Relaxed structures: P212121 Ag2SiO3(011) on F-43m ScNiBi(110)

1 cell of Ag2SiO3(011) on 2 of ScNiBi(110), with [100] along [1-10]; the film is strained by +1.8% and −3.7% in the plane and +1.8% along its normal. The learned potential PET-MAD placed the film on the substrate, for up to three pairs of terminations. DFT then relaxed up to 6 Å on each side of the interface, with the rest of the substrate held and the rest of the film rigid, and the same atoms of each slab alone.

The interface (32 Ag, 22 Bi, 22 Ni, 48 O, 22 Sc and 16 Si atoms), relaxed in r2SCAN+rVV10:
162
Lattice="4.3807 0 0 0 12.3905 0 0 0 60.48" pbc="T T F"
Bi 0.001 3.163 7.328
Bi 0.001 9.358 7.328
Sc 4.378 0.108 7.634
Sc 4.378 6.303 7.634
Ni 2.191 1.647 7.705
Ni 2.191 7.842 7.705
Sc 2.192 3.093 9.652
Ni 0 4.637 9.695
Bi 2.188 6.178 9.732
Sc 2.192 9.289 9.652
Ni 0 10.832 9.695
Bi 2.188 12.373 9.732
Sc 0 0.001 11.898
Ni 2.192 1.552 11.903
Bi 0 3.099 11.885
Sc 0 6.196 11.898
Ni 2.192 7.748 11.903
Bi 0 9.295 11.885
Bi 2.19 0 14.069
Sc 2.19 3.098 14.069
Ni 0 4.646 14.069
Bi 2.19 6.195 14.069
Sc 2.19 9.293 14.069
Ni 0 10.842 14.069
Sc 0 0 16.259
Ni 2.19 1.549 16.259
Bi 0 3.098 16.259
Sc 0 6.195 16.259
Ni 2.19 7.744 16.259
Bi 0 9.293 16.259
Bi 2.19 0 18.449
Sc 2.19 3.098 18.449
Ni 0 4.646 18.449
Bi 2.19 6.195 18.449
Sc 2.19 9.293 18.449
Ni 0 10.842 18.449
Sc 0 0 20.64
Ni 2.19 1.549 20.64
Bi 0 3.098 20.64
Sc 0 6.195 20.64
Ni 2.19 7.744 20.64
Bi 0 9.293 20.64
Bi 2.19 0 22.83
Sc 2.19 3.098 22.83
Ni 0 4.646 22.83
Bi 2.19 6.195 22.83
Sc 2.19 9.293 22.83
Ni 0 10.842 22.83
Ni 2.197 1.534 25.045
Bi 0.008 3.091 25
Sc 4.378 6.196 25.034
Ni 2.188 7.727 25.01
Bi 4.379 9.289 24.984
Sc 0.003 12.384 25.068
Sc 2.185 9.287 27.132
Sc 2.215 3.067 27.164
Ni 0 4.659 27.17
Bi 2.189 6.144 27.222
Ni 4.378 10.835 27.177
Bi 2.193 12.358 27.325
Bi 4.369 9.083 29.147
Bi 0.051 3.012 29.194
Ni 2.174 7.655 29.279
Ni 2.272 1.466 29.466
Sc 4.343 12.222 29.894
Sc 0.019 6.138 29.963
Ag 2.1 9.925 30.62
Ag 2.248 3.939 30.783
O 2.583 6.498 30.923
O 1.388 0.733 31.174
O 3.298 11.475 31.622
Ag 0.174 2.621 31.98
O 0.574 6.081 32.318
Si 2.263 0.076 32.38
Si 1.942 7.03 32.362
O 1.68 8.59 32.448
O 3.261 4.153 32.966
Ag 4.116 9.469 33.157
O 3.279 1.018 33.273
O 1.15 11.972 33.481
Si 3.99 5.462 33.555
O 2.828 6.608 33.663
Ag 1.84 3.176 34.232
Si 4.356 0.358 34.383
O 0.36 5.183 34.926
Ag 2.121 10.027 34.91
O 0.61 1.646 35.147
O 3.636 11.73 35.366
Ag 4.336 8.414 35.696
Ag 3.846 3.245 36.246
Ag 1.657 6.209 36.264
Ag 2.132 1.02 36.67
O 1.593 9.811 37.114
O 2.966 7.553 37.396
O 2.482 4.25 37.545
Ag 0.274 11.429 37.614
Si 2.252 8.796 38.162
Ag 4.154 5.939 38.447
O 3.344 0.563 38.516
O 0.749 2.493 38.497
Si 1.852 3.654 38.89
O 3.354 9.573 39.108
O 1.164 8.168 39.231
Si 4.042 1.696 39.444
O 2.941 2.858 39.838
O 1.149 4.786 39.817
Ag 1.96 11.803 39.892
Si 0.06 8.942 40.178
Ag 2.46 6.308 40.724
O 0.297 1.101 40.788
O 0.77 10.185 40.946
O 3.783 7.925 41.223
Ag 4.321 4.333 41.666
Ag 1.657 2.11 42.09
Ag 3.846 11.536 42.072
Ag 2.132 9.311 42.496
O 1.593 5.712 42.94
O 2.966 3.454 43.222
O 2.482 0.151 43.37
Ag 0.274 7.33 43.44
Si 2.252 4.697 43.987
Ag 4.154 1.84 44.273
O 3.344 8.854 44.342
O 0.749 10.785 44.323
Si 1.852 11.946 44.716
O 3.354 5.474 44.933
O 1.164 4.069 45.056
Si 4.042 9.988 45.27
O 1.149 0.687 45.642
Ag 1.96 7.705 45.718
O 2.941 11.15 45.664
Si 0.06 4.843 46.004
Ag 2.46 2.209 46.55
O 0.297 9.393 46.613
O 0.77 6.086 46.771
O 3.783 3.826 47.049
Ag 4.321 0.234 47.492
Ag 3.846 7.438 47.897
Ag 1.657 10.402 47.915
Ag 2.15 5.178 48.385
O 1.679 1.692 48.868
O 2.959 11.761 48.987
O 2.371 8.42 49.111
Ag 0.271 3.226 49.364
Si 2.284 0.575 49.849
Ag 4.135 10.167 50.004
O 0.637 6.695 50.157
O 3.351 4.723 50.333
Si 1.745 7.869 50.472
O 3.419 1.227 50.844
O 1.2 12.27 50.858
Si 3.951 5.966 51.195
O 2.814 7.123 51.441
O 1.096 9.043 51.4
Ag 2.185 3.219 51.495
Si 0.114 0.549 51.941
Ag 2.42 10.474 52.259
O 0.826 1.76 52.725
O 0.131 5.724 52.674
O 3.91 11.763 52.832
Ag 0.141 3.691 53.098
Ag 4.078 8.334 53.068

The strained slab of P212121 Ag2SiO3(011) alone (32 Ag, 48 O and 16 Si atoms), relaxed in r2SCAN+rVV10:
96
Lattice="4.3807 0 0 0 12.3905 0 0 0 35.84" pbc="T T F"
Ag 1.857 5.264 6.931
Ag 2.322 9.876 6.925
O 1.692 1.815 7.166
O 2.307 7.841 7.34
O 2.98 11.819 7.274
Ag 0.208 3.107 7.74
Si 2.274 0.637 8.062
Ag 4.361 10.377 8.52
O 3.256 4.531 8.6
O 0.6 6.455 8.564
Si 1.739 7.609 8.817
O 3.357 1.311 9.142
O 1.193 12.358 9.155
Si 3.91 5.703 9.527
O 1.133 8.852 9.677
O 2.802 6.873 9.853
Ag 1.908 3.426 10.001
Si 0.062 0.621 10.154
Ag 2.44 10.344 10.648
O 0.165 5.144 10.883
O 0.743 1.822 11.012
O 3.839 11.889 11.132
Ag 4.32 8.39 11.625
Ag 3.818 3.18 12.081
Ag 1.629 6.144 12.099
Ag 2.104 0.955 12.506
O 1.565 9.746 12.95
O 2.938 7.488 13.232
O 2.455 4.185 13.38
Ag 0.247 11.364 13.45
Si 2.224 8.731 13.997
O 0.721 2.429 14.333
Ag 4.126 5.874 14.283
O 3.316 0.498 14.352
Si 1.824 3.589 14.726
O 3.327 9.508 14.943
O 1.137 8.103 15.066
Si 4.014 1.631 15.279
O 2.913 2.794 15.674
O 1.121 4.721 15.652
Ag 1.933 11.739 15.728
Si 0.033 8.877 16.014
O 0.27 1.036 16.623
Ag 2.432 6.243 16.559
O 0.742 10.12 16.781
O 3.755 7.86 17.059
Ag 4.293 4.268 17.502
Ag 1.629 2.045 17.925
Ag 3.818 11.471 17.907
Ag 2.104 9.246 18.331
O 1.565 5.647 18.776
O 2.938 3.389 19.058
O 2.455 0.086 19.206
Ag 0.247 7.265 19.276
Si 2.224 4.632 19.823
Ag 4.126 1.775 20.109
O 3.316 8.79 20.178
O 0.721 10.72 20.159
Si 1.824 11.881 20.552
O 3.327 5.409 20.769
O 1.137 4.005 20.892
Si 4.014 9.923 21.105
O 1.121 0.622 21.478
O 2.913 11.085 21.5
Ag 1.933 7.64 21.554
Si 0.033 4.778 21.839
Ag 2.432 2.144 22.385
O 0.27 9.328 22.449
O 0.742 6.022 22.607
O 3.755 3.761 22.885
Ag 4.293 0.169 23.328
Ag 3.818 7.373 23.733
Ag 1.629 10.337 23.751
Ag 2.122 5.113 24.221
O 1.651 1.628 24.703
O 2.931 11.696 24.823
O 2.343 8.355 24.946
Ag 0.243 3.162 25.2
Si 2.256 0.51 25.684
Ag 4.108 10.103 25.84
O 0.61 6.631 25.992
O 3.323 4.659 26.169
Si 1.717 7.805 26.307
O 3.392 1.162 26.679
O 1.173 12.205 26.694
Si 3.924 5.901 27.031
O 1.068 8.978 27.236
Ag 2.157 3.154 27.331
O 2.786 7.058 27.277
Si 0.086 0.485 27.776
Ag 2.393 10.409 28.095
O 0.103 5.659 28.51
O 0.798 1.695 28.561
O 3.882 11.698 28.668
Ag 0.113 3.626 28.933
Ag 4.051 8.269 28.904

The interface (32 Ag, 22 Bi, 22 Ni, 48 O, 22 Sc and 16 Si atoms), relaxed in r2SCAN+rVV10:
162
Lattice="4.3807 0 0 0 12.3905 0 0 0 60.48" pbc="T T F"
Bi 0.001 3.163 6.893
Bi 0.001 9.358 6.893
Sc 4.378 0.108 7.2
Sc 4.378 6.303 7.2
Ni 2.191 1.647 7.27
Ni 2.191 7.842 7.27
Sc 2.192 3.093 9.217
Sc 2.192 9.289 9.217
Ni 0 4.637 9.26
Bi 2.188 6.178 9.297
Ni 0 10.832 9.26
Bi 2.188 12.373 9.297
Bi 0 3.099 11.45
Bi 0 9.295 11.45
Sc 0 0.001 11.463
Ni 2.192 1.552 11.468
Sc 0 6.196 11.463
Ni 2.192 7.748 11.468
Bi 2.19 0 13.634
Sc 2.19 3.098 13.634
Ni 0 4.646 13.634
Bi 2.19 6.195 13.634
Sc 2.19 9.293 13.634
Ni 0 10.842 13.634
Sc 0 0 15.824
Ni 2.19 1.549 15.824
Bi 0 3.098 15.824
Sc 0 6.195 15.824
Ni 2.19 7.744 15.824
Bi 0 9.293 15.824
Bi 2.19 0 18.015
Sc 2.19 3.098 18.015
Ni 0 4.646 18.015
Bi 2.19 6.195 18.015
Sc 2.19 9.293 18.015
Ni 0 10.842 18.015
Sc 0 0 20.205
Ni 2.19 1.549 20.205
Bi 0 3.098 20.205
Sc 0 6.195 20.205
Ni 2.19 7.744 20.205
Bi 0 9.293 20.205
Bi 2.19 0 22.395
Sc 2.19 3.098 22.395
Ni 0 4.646 22.395
Bi 2.19 6.195 22.395
Sc 2.19 9.293 22.395
Ni 0 10.842 22.395
Ni 2.196 1.527 24.593
Bi 0.004 3.094 24.554
Sc 4.374 6.206 24.604
Ni 2.186 7.737 24.588
Bi 4.378 9.294 24.576
Sc 0.006 12.387 24.627
Sc 2.201 3.095 26.709
Ni 4.368 4.663 26.709
Bi 2.17 6.161 26.818
Sc 2.183 9.297 26.75
Ni 0.011 10.842 26.75
Bi 2.209 12.345 26.857
Bi 0.048 3.016 28.783
Ni 2.251 1.562 28.86
Ni 2.139 7.726 28.865
Bi 4.351 9.246 28.904
Sc 4.27 6.179 29.284
Sc 0.093 0.008 29.369
Ag 2.329 3.872 30.35
Ag 2.15 10.016 30.5
O 3.979 5.745 31.215
O 0.277 0.014 31.314
Ag 2.07 7.283 31.412
O 0.761 3.459 31.928
Si 0.129 4.82 32.452
O 3.025 10.811 32.54
Ag 2.036 2.019 32.711
O 1.274 8.911 32.815
Si 4.116 12.014 32.788
O 1.177 5.776 33.281
O 3.341 4.408 33.509
Si 1.932 10.152 33.596
O 3.473 0.832 33.656
O 0.864 11.39 33.796
Ag 4.138 7.952 34.015
Si 2.227 5.194 34.421
Ag 0.213 2.458 34.858
O 2.583 9.782 35.008
O 2.925 6.472 35.122
O 1.526 4.171 35.425
Ag 2.199 0.606 35.664
Ag 1.706 7.905 36.221
Ag 3.897 10.869 36.239
Ag 4.372 5.68 36.645
O 3.833 2.081 37.09
O 0.825 12.214 37.371
O 0.342 8.91 37.52
Ag 2.515 3.699 37.59
Si 0.111 1.066 38.137
Ag 2.013 10.599 38.422
O 1.203 5.223 38.491
O 2.989 7.154 38.473
Si 4.092 8.315 38.866
O 1.214 1.843 39.083
O 3.405 0.438 39.206
Si 1.902 6.357 39.419
O 0.8 7.519 39.813
O 3.389 9.446 39.792
Ag 4.2 4.074 39.867
Si 2.301 1.212 40.153
Ag 0.319 10.969 40.699
O 2.537 5.761 40.763
O 3.01 2.455 40.921
O 1.642 0.195 41.198
Ag 2.181 8.993 41.642
Ag 1.706 3.806 42.047
Ag 3.897 6.771 42.065
Ag 4.372 1.582 42.471
O 3.833 10.373 42.915
O 0.825 8.115 43.197
O 0.342 4.811 43.346
Ag 2.515 11.991 43.415
Si 0.111 9.358 43.963
Ag 2.013 6.5 44.248
O 1.203 1.125 44.317
O 2.989 3.055 44.298
Si 4.092 4.216 44.691
O 1.214 10.134 44.909
O 3.405 8.73 45.032
Si 1.902 2.258 45.245
O 0.8 3.42 45.639
O 3.389 5.348 45.618
Ag 4.2 12.365 45.693
Si 2.301 9.504 45.979
Ag 0.319 6.87 46.525
O 2.537 1.663 46.589
O 3.01 10.747 46.747
O 1.642 8.486 47.024
Ag 2.181 4.894 47.467
Ag 3.897 2.672 47.891
Ag 1.706 12.098 47.873
Ag 4.344 9.966 48.435
O 3.754 6.431 48.716
O 0.731 4.119 48.984
O 0.261 0.671 49.091
Ag 2.39 8.05 49.258
Si 0.023 5.375 49.724
Ag 1.972 2.503 49.959
O 3.003 11.389 50.322
O 1.154 9.559 50.371
Si 4.055 0.264 50.534
O 1.133 6.142 50.675
O 3.321 4.779 50.809
O 3.373 1.495 51.313
Si 1.834 10.752 51.275
Ag 4.134 8.226 51.434
O 0.796 11.995 51.528
Si 2.232 5.557 51.763
Ag 0.316 2.903 52.193
O 2.833 6.846 52.541
O 1.632 4.486 52.822
O 2.227 10.244 52.765
Ag 4.349 10.238 53.278
Ag 0.068 5.817 53.54

The strained slab of P212121 Ag2SiO3(011) alone (32 Ag, 48 O and 16 Si atoms), relaxed in r2SCAN+rVV10:
96
Lattice="4.3807 0 0 0 12.3905 0 0 0 36" pbc="T T F"
Ag 2.248 4.752 6.5
Ag 2.167 0.339 6.778
O 3.815 6.084 7.235
O 0.051 0.337 7.304
O 0.637 3.732 7.529
Ag 2.496 7.664 7.878
Si 0.032 5.022 8.303
O 2.99 10.983 8.536
Ag 1.937 2.356 8.63
O 1.18 9.093 8.746
Si 4.027 12.227 8.791
O 1.121 5.807 9.25
O 3.312 4.445 9.388
Si 1.866 10.324 9.525
O 3.34 1.032 9.684
O 0.817 11.591 9.744
Ag 4.158 8.09 10.096
Si 2.205 5.216 10.339
Ag 0.19 2.539 10.812
O 2.46 9.899 10.961
O 2.916 6.477 11.069
O 1.55 4.166 11.352
Ag 2.154 0.627 11.632
Ag 1.696 7.918 12.167
Ag 3.888 10.882 12.184
Ag 4.363 5.693 12.591
O 3.824 2.094 13.035
O 0.816 12.227 13.317
Ag 2.505 3.712 13.535
O 0.333 8.923 13.466
Si 0.102 1.079 14.082
O 1.194 5.236 14.437
O 2.98 7.167 14.418
Ag 2.004 10.612 14.368
Si 4.082 8.328 14.811
O 1.205 1.856 15.028
O 3.395 0.451 15.151
Si 1.892 6.37 15.365
O 3.38 9.459 15.737
Ag 4.191 4.087 15.813
O 0.791 7.532 15.759
Si 2.291 1.225 16.099
Ag 0.31 10.982 16.645
O 2.528 5.774 16.708
O 3.001 2.468 16.866
O 1.633 0.208 17.144
Ag 2.171 9.006 17.587
Ag 1.696 3.819 17.992
Ag 3.888 6.784 18.01
Ag 4.363 1.595 18.417
O 3.824 10.386 18.861
O 0.816 8.128 19.143
O 0.333 4.824 19.291
Ag 2.505 12.004 19.361
Si 0.102 9.371 19.908
O 2.98 3.068 20.244
Ag 2.004 6.513 20.194
O 1.194 1.138 20.263
Si 4.082 4.229 20.637
O 1.205 10.148 20.854
O 3.395 8.743 20.977
Si 1.892 2.271 21.191
O 0.791 3.433 21.585
O 3.38 5.361 21.563
Ag 4.191 12.378 21.639
Si 2.291 9.517 21.925
O 2.528 1.676 22.534
Ag 0.31 6.883 22.47
O 3.001 10.76 22.692
O 1.633 8.499 22.97
Ag 2.171 4.907 23.413
Ag 3.888 2.685 23.836
Ag 1.696 12.111 23.818
Ag 4.334 9.979 24.38
O 3.745 6.444 24.661
O 0.722 4.132 24.93
O 0.252 0.684 25.037
Ag 2.38 8.063 25.203
Si 0.014 5.388 25.67
Ag 1.962 2.516 25.905
O 1.145 9.572 26.317
O 2.994 11.402 26.267
Si 4.046 0.277 26.48
O 1.124 6.155 26.62
O 3.312 4.792 26.755
Si 1.825 10.765 27.221
O 3.363 1.508 27.259
Ag 4.124 8.239 27.38
O 0.786 12.008 27.474
Si 2.223 5.57 27.708
Ag 0.307 2.916 28.138
O 2.824 6.859 28.487
O 2.217 10.257 28.711
O 1.622 4.499 28.768
Ag 4.34 10.251 29.223
Ag 0.059 5.83 29.485

The interface (32 Ag, 22 Bi, 22 Ni, 48 O, 22 Sc and 16 Si atoms), relaxed in r2SCAN+rVV10:
162
Lattice="4.3807 0 0 0 12.3905 0 0 0 60.48" pbc="T T F"
Bi 0.001 3.163 6.814
Bi 0.001 9.358 6.814
Sc 4.378 0.108 7.121
Sc 4.378 6.303 7.121
Ni 2.191 1.647 7.191
Ni 2.191 7.842 7.191
Sc 2.192 3.093 9.138
Sc 2.192 9.289 9.138
Ni 0 4.637 9.181
Bi 2.188 6.178 9.219
Ni 0 10.832 9.181
Bi 2.188 12.373 9.219
Sc 0 0.001 11.384
Ni 2.192 1.552 11.389
Bi 0 3.099 11.371
Sc 0 6.196 11.384
Ni 2.192 7.748 11.389
Bi 0 9.295 11.371
Bi 2.19 0 13.555
Sc 2.19 3.098 13.555
Ni 0 4.646 13.555
Bi 2.19 6.195 13.555
Sc 2.19 9.293 13.555
Ni 0 10.842 13.555
Sc 0 0 15.746
Ni 2.19 1.549 15.746
Bi 0 3.098 15.746
Sc 0 6.195 15.746
Ni 2.19 7.744 15.746
Bi 0 9.293 15.746
Bi 2.19 0 17.936
Sc 2.19 3.098 17.936
Ni 0 4.646 17.936
Bi 2.19 6.195 17.936
Sc 2.19 9.293 17.936
Ni 0 10.842 17.936
Sc 0 0 20.126
Ni 2.19 1.549 20.126
Bi 0 3.098 20.126
Sc 0 6.195 20.126
Ni 2.19 7.744 20.126
Bi 0 9.293 20.126
Bi 2.19 0 22.317
Sc 2.19 3.098 22.317
Ni 0 4.646 22.317
Bi 2.19 6.195 22.317
Sc 2.19 9.293 22.317
Ni 0 10.842 22.317
Bi 0.007 9.264 24.45
Sc 4.361 0.023 24.493
Ni 2.18 1.557 24.496
Bi 4.372 3.104 24.533
Ni 2.201 7.702 24.511
Sc 0.013 6.167 24.567
Ni 4.339 10.871 26.539
Sc 2.211 9.285 26.577
Bi 2.141 12.347 26.681
Sc 2.168 3.059 26.752
Ni 0.023 4.64 26.75
Bi 2.228 6.147 26.803
Ni 2.068 1.51 28.715
Bi 0.101 9.351 28.657
Ni 2.29 7.838 28.76
Sc 4.212 0.137 29.141
Bi 4.267 3.146 29.073
Sc 0.137 6.245 29.231
Ag 2.068 10.763 30.16
Ag 3.482 8.484 31.04
Ag 1.95 2.32 31.062
O 3.777 12.211 31.079
O 0.299 6.283 31.181
O 0.623 10.025 31.96
Si 4.312 11.412 32.394
O 2.995 4.854 32.562
Si 4.084 6.041 32.679
O 1.16 3.035 32.944
Ag 1.714 8.573 33.084
O 0.962 12.368 33.222
O 3.505 7.43 33.299
O 3.128 11.005 33.446
Si 1.869 4.301 33.614
O 0.835 5.586 33.773
Ag 3.971 2.066 34.037
Si 1.995 11.775 34.365
Ag 4.128 9.085 34.947
O 2.677 0.638 35.133
O 2.456 3.962 35.067
O 1.317 10.707 35.352
Ag 1.944 7.224 35.621
Ag 1.485 2.149 36.236
Ag 3.677 5.114 36.254
Ag 4.152 12.315 36.66
O 3.613 8.715 37.104
O 0.605 6.458 37.386
O 0.122 3.154 37.535
Ag 2.294 10.334 37.604
Si 4.272 7.7 38.152
Ag 1.793 4.843 38.437
O 2.769 1.398 38.487
O 0.983 11.858 38.506
Si 3.872 2.559 38.88
O 0.994 8.477 39.098
O 3.184 7.073 39.221
Si 1.681 0.601 39.434
O 0.58 1.763 39.828
O 3.169 3.691 39.806
Ag 3.98 10.708 39.882
Si 2.08 7.847 40.168
Ag 0.099 5.213 40.714
O 2.317 0.006 40.778
O 2.79 9.09 40.936
O 1.422 6.829 41.213
Ag 1.96 3.237 41.656
Ag 3.677 1.015 42.08
Ag 1.485 10.441 42.062
Ag 4.152 8.216 42.486
O 3.613 4.617 42.93
O 0.605 2.359 43.212
Ag 2.294 6.235 43.43
O 0.122 11.446 43.36
Si 4.272 3.602 43.977
Ag 1.793 0.745 44.263
O 0.983 7.759 44.332
O 2.769 9.69 44.313
Si 3.872 10.851 44.706
O 0.994 4.379 44.923
O 3.184 2.974 45.046
Si 1.681 8.893 45.26
O 3.169 11.982 45.632
Ag 3.98 6.609 45.708
O 0.58 10.055 45.654
Si 2.08 3.748 45.994
Ag 0.099 1.114 46.54
O 2.317 8.297 46.603
O 2.79 4.991 46.761
O 1.422 2.73 47.039
Ag 1.96 11.529 47.482
Ag 1.485 6.342 47.887
Ag 3.677 9.306 47.905
Ag 4.096 4.222 48.391
O 3.617 0.615 48.786
O 0.579 10.705 49.044
Ag 2.212 2.188 49.209
O 0.152 7.377 49.188
Si 4.256 11.952 49.801
Ag 1.819 9.031 50.027
O 1.002 3.765 50.143
O 2.778 5.689 50.196
Si 3.901 6.843 50.585
O 0.957 0.32 50.802
O 3.163 11.343 50.876
Si 1.673 4.904 51.135
Ag 3.798 2.703 51.377
O 3.235 8.046 51.426
O 0.585 6.043 51.532
Si 2.069 12.077 51.838
Ag 0.195 9.411 52.294
O 2.327 4.203 52.421
O 2.702 0.953 52.668
O 1.496 11.003 52.912
Ag 1.264 2.564 53.373
Ag 4.31 12.32 53.636

The strained slab of P212121 Ag2SiO3(011) alone (32 Ag, 48 O and 16 Si atoms), relaxed in r2SCAN+rVV10:
96
Lattice="4.3807 0 0 0 12.3905 0 0 0 38.4" pbc="T T F"
Ag 2.106 11.465 7.639
Ag 3.406 8.863 7.935
O 3.656 0.406 8.362
O 0.484 10.467 8.611
O 0.113 7.22 8.844
Ag 2.35 1.993 9.001
Si 4.231 11.731 9.443
O 2.741 5.392 9.738
O 1.012 3.38 9.843
Ag 1.55 8.718 9.919
Si 3.833 6.527 10.136
O 0.944 0.079 10.397
O 3.115 11.102 10.47
Si 1.679 4.588 10.684
O 0.554 5.738 11.076
O 3.158 7.675 11.115
Ag 3.981 2.406 11.251
Si 2.038 11.865 11.474
O 2.319 4.045 12.071
Ag 4.362 9.244 12.089
O 2.747 0.724 12.221
O 1.399 10.813 12.492
Ag 1.883 7.207 12.885
Ag 1.456 2.118 13.367
Ag 3.648 5.082 13.385
Ag 4.123 12.283 13.791
O 3.584 8.684 14.235
O 0.576 6.426 14.517
O 0.093 3.123 14.666
Ag 2.265 10.302 14.735
Si 4.243 7.669 15.283
O 2.74 1.367 15.618
Ag 1.764 4.812 15.568
O 0.954 11.826 15.637
Si 3.843 2.528 16.011
O 0.965 8.446 16.229
O 3.155 7.041 16.352
Si 1.652 0.569 16.565
O 3.14 3.659 16.938
O 0.551 1.732 16.959
Ag 3.951 10.677 17.013
Si 2.051 7.815 17.299
Ag 0.07 5.181 17.845
O 2.288 12.364 17.909
O 2.761 9.058 18.067
O 1.393 6.798 18.344
Ag 1.931 3.206 18.787
Ag 3.648 0.983 19.21
Ag 1.456 10.409 19.193
Ag 4.123 8.185 19.617
O 3.584 4.585 20.061
O 0.576 2.327 20.343
O 0.093 11.415 20.491
Ag 2.265 6.203 20.561
Si 4.243 3.57 21.108
Ag 1.764 0.713 21.394
O 2.74 9.658 21.444
O 0.954 7.728 21.463
Si 3.843 10.819 21.837
O 0.965 4.347 22.054
O 3.155 2.943 22.177
Si 1.652 8.861 22.391
Ag 3.951 6.578 22.839
O 0.551 10.023 22.785
O 3.14 11.951 22.763
Si 2.051 3.717 23.125
Ag 0.07 1.082 23.671
O 2.288 8.266 23.734
O 2.761 4.96 23.892
O 1.393 2.699 24.17
Ag 1.931 11.498 24.613
Ag 1.456 6.311 25.018
Ag 3.648 9.275 25.036
Ag 4.067 4.191 25.522
O 3.588 0.583 25.917
O 0.55 10.674 26.175
Ag 2.184 2.156 26.34
O 0.123 7.346 26.319
Si 4.227 11.92 26.932
Ag 1.79 9 27.158
O 0.974 3.733 27.274
O 2.749 5.658 27.327
Si 3.872 6.812 27.716
O 0.928 0.288 27.933
O 3.134 11.312 28.007
Si 1.644 4.872 28.266
Ag 3.769 2.672 28.508
O 3.206 8.015 28.557
O 0.556 6.011 28.663
Si 2.04 12.046 28.969
Ag 0.166 9.379 29.425
O 2.298 4.172 29.552
O 2.673 0.922 29.799
O 1.467 10.972 30.043
Ag 1.235 2.532 30.504
Ag 4.281 12.289 30.767
